Relaxed structures from a DFT study of these cases:
- perovskite SrTiO3 with 6 Zr for Ti in 8 formula units; one quasi-random cell, stress-free
- perovskite SrZrO3; stress-free

They can include metastable forms, forms that only their symmetry keeps from distorting, and reference structures, such as a clean host or a free molecule. Many lattices were held, and may come from another functional. Learned potentials proposed many of the starting structures, and made any amorphous part.

A crystal, started in the perovskite structure (24 O, 8 Sr, 2 Ti and 6 Zr atoms), loosely relaxed in PBEsol with the lattice free:
40
Lattice="8.0684 0.001 0.0012 0.001 8.0793 0.0135 0.0012 0.0135 8.1263" pbc="T T T"
O 1.636 1.667 0.019
O 6.459 1.871 0.008
Sr 4.112 4.184 0.098
Sr 4.069 0.009 0.172
O 4.051 2.203 1.595
O 1.758 4.048 1.673
O 6.306 4.116 1.861
O 8.004 6.33 1.907
Zr 6.06 2.029 2.045
Zr 2.012 6.061 2.046
Zr 2.023 2.026 2.058
O 4.117 5.793 2.136
Ti 6.055 6.051 2.177
O 5.822 8.014 2.174
O 2.318 8.073 2.406
O 0 1.837 2.509
Sr 8.019 4.044 3.983
O 6.215 5.913 3.998
Sr 8.008 7.927 4.038
O 5.663 2.198 4.073
O 2.418 2.376 4.082
O 1.846 5.685 4.072
Sr 4.081 0.088 4.184
Sr 4.105 4.213 4.206
O 1.76 8.084 5.717
O 0.002 2.382 5.801
O 4.112 6.283 5.876
O 6.317 8.019 5.924
Zr 2.026 2.029 6.119
Zr 6.057 2.029 6.108
Zr 2.016 6.073 6.111
O 5.794 4.128 6.249
Ti 6.028 6.087 6.243
O 7.998 5.855 6.275
O 4.051 1.671 6.432
O 2.31 4.061 6.494
Sr 8.036 3.997 8.05
O 5.884 6.237 8.066
O 2.188 6.454 8.136
Sr 7.996 7.948 8.074

A crystal, started in the perovskite structure (Sr4TiZr3O12), relaxed in PBEsol with the lattice free:
{"group": "P2_1", "cell": {"a": 8.076, "b": 8.111, "c": 8.084, "beta": 90.17}, "sites": [["O", "2a", 0.0191, 0.4864, 0.0226], ["O", "2a", 0.0244, 0.7203, 0.7591], ["O", "2a", 0.0253, 0.2636, 0.7587], ["O", "2a", 0.0549, 0.9955, 0.5144], ["O", "2a", 0.2406, 0.7664, 0.0266], ["O", "2a", 0.2411, 0.2194, 0.0253], ["O", "2a", 0.2489, 0.2993, 0.4748], ["O", "2a", 0.2492, 0.6944, 0.4756], ["O", "2a", 0.4631, 0.9974, 0.4422], ["O", "2a", 0.4705, 0.496, 0.9562], ["O", "2a", 0.4717, 0.7987, 0.7511], ["O", "2a", 0.4723, 0.1962, 0.7507], ["Sr", "2a", 0.2292, 0.9973, 0.2444], ["Sr", "2a", 0.2334, 0.9994, 0.7699], ["Sr", "2a", 0.2522, 0.4977, 0.7391], ["Sr", "2a", 0.2583, 0.4998, 0.2338], ["Ti", "2a", 0.003, 0.262, 0.0014], ["Zr", "2a", 0, 0.746, 0.5008], ["Zr", "2a", 0.4991, 0.7467, 0.9998], ["Zr", "2a", 0.4999, 0.2478, 0.4997]]}

A crystal, started in the perovskite structure (Sr4TiZr3O12), relaxed in r2SCAN+rVV10 with the lattice free:
{"group": "P2_1", "cell": {"a": 8.097, "b": 8.124, "c": 8.105, "beta": 90.05}, "sites": [["O", "2a", 0.0169, 0.4866, 0.0192], ["O", "2a", 0.0221, 0.7234, 0.7593], ["O", "2a", 0.0228, 0.2611, 0.759], ["O", "2a", 0.0539, 0.9956, 0.5127], ["O", "2a", 0.2404, 0.7632, 0.024], ["O", "2a", 0.2409, 0.2228, 0.0231], ["O", "2a", 0.2489, 0.299, 0.4776], ["O", "2a", 0.2491, 0.6948, 0.4783], ["O", "2a", 0.4618, 0.9974, 0.4439], ["O", "2a", 0.4741, 0.7981, 0.7512], ["O", "2a", 0.4749, 0.1963, 0.7508], ["O", "2a", 0.4752, 0.496, 0.9545], ["Sr", "2a", 0.2308, 0.9974, 0.2426], ["Sr", "2a", 0.2349, 0.9991, 0.7675], ["Sr", "2a", 0.2507, 0.498, 0.742], ["Sr", "2a", 0.2551, 0.4996, 0.2348], ["Ti", "2a", 0.0024, 0.2615, 0.0013], ["Zr", "2a", 0, 0.2461, 0.4994], ["Zr", "2a", 0.4994, 0.7466, 0.9998], ["Zr", "2a", 0.4999, 0.2478, 0.4998]]}

A crystal, started in the perovskite structure (Sr4TiZr3O12), relaxed in LDA with the lattice free:
{"group": "P2_1", "cell": {"a": 8.007, "b": 8.03, "c": 8.018, "beta": 90.17}, "sites": [["O", "2a", 0.019, 0.488, 0.0221], ["O", "2a", 0.0258, 0.7205, 0.7594], ["O", "2a", 0.0266, 0.2639, 0.7588], ["O", "2a", 0.0578, 0.9955, 0.514], ["O", "2a", 0.2404, 0.767, 0.0279], ["O", "2a", 0.2409, 0.2195, 0.0267], ["O", "2a", 0.2488, 0.3017, 0.4734], ["O", "2a", 0.2493, 0.6921, 0.4743], ["O", "2a", 0.4627, 0.9974, 0.4392], ["O", "2a", 0.4695, 0.4961, 0.9544], ["O", "2a", 0.4705, 0.801, 0.7511], ["O", "2a", 0.4707, 0.1942, 0.7507], ["Sr", "2a", 0.228, 0.997, 0.244], ["Sr", "2a", 0.2318, 0.999, 0.7712], ["Sr", "2a", 0.2524, 0.4972, 0.7381], ["Sr", "2a", 0.259, 0.4994, 0.2321], ["Ti", "2a", 0.0027, 0.2606, 0.0012], ["Zr", "2a", 0.0001, 0.7459, 0.5008], ["Zr", "2a", 0.4993, 0.7467, 0.9998], ["Zr", "2a", 0.4998, 0.2477, 0.4997]]}
